Relaxed structures from a DFT study of gaseous Zr(NEtMe); name: (ethylmethylamido)zirconium

They can include metastable forms and fragments. An ion may have rearranged or come apart. Learned potentials proposed many of the starting structures.

The neutral form of Zr(NEtMe) (3 C, 8 H, 1 N and 1 Zr atoms, doublet), relaxed in ωB97X-D3(BJ):
13
pbc="F F F"
Zr 2.414 -1.302 0.8
C -0.13 1.344 -0.866
C 0.282 0.768 0.487
N 0.577 -0.661 0.462
C -0.554 -1.538 0.213
H 0.657 1.165 -1.615
H -1.064 0.892 -1.236
H -0.296 2.43 -0.787
H -0.503 0.965 1.244
H 1.187 1.295 0.844
H -0.236 -2.591 0.291
H -1.355 -1.373 0.957
H -0.978 -1.395 -0.795

The cation of Zr(NEtMe) (3 C, 8 H, 1 N and 1 Zr atoms, charge +1, triplet), relaxed in ωB97X-D3(BJ):
13
pbc="F F F"
Zr 2.395 -0.84 0.795
C -0.08 1.334 -0.827
C 0.342 0.681 0.482
N 0.514 -0.775 0.425
C -0.667 -1.585 0.171
H 0.614 1.076 -1.642
H -1.089 1.005 -1.115
H -0.106 2.429 -0.719
H -0.334 0.95 1.312
H 1.332 1.134 0.795
H -0.401 -2.649 0.239
H -1.449 -1.368 0.918
H -1.071 -1.391 -0.834

The anion of Zr(NEtMe) (3 C, 8 H, 1 N and 1 Zr atoms, charge -1, triplet), relaxed in ωB97X-D3(BJ):
13
pbc="F F F"
Zr -1.605 -2.379 0.78
C -0.491 1.254 -0.897
C -0.601 0.538 0.457
N -0.226 -0.858 0.438
C 1.19 -1.082 0.269
H 0.547 1.262 -1.27
H -1.115 0.74 -1.646
H -0.827 2.304 -0.82
H -1.653 0.604 0.797
H -0.002 1.1 1.21
H 1.406 -2.163 0.354
H 1.58 -0.755 -0.718
H 1.797 -0.565 1.046
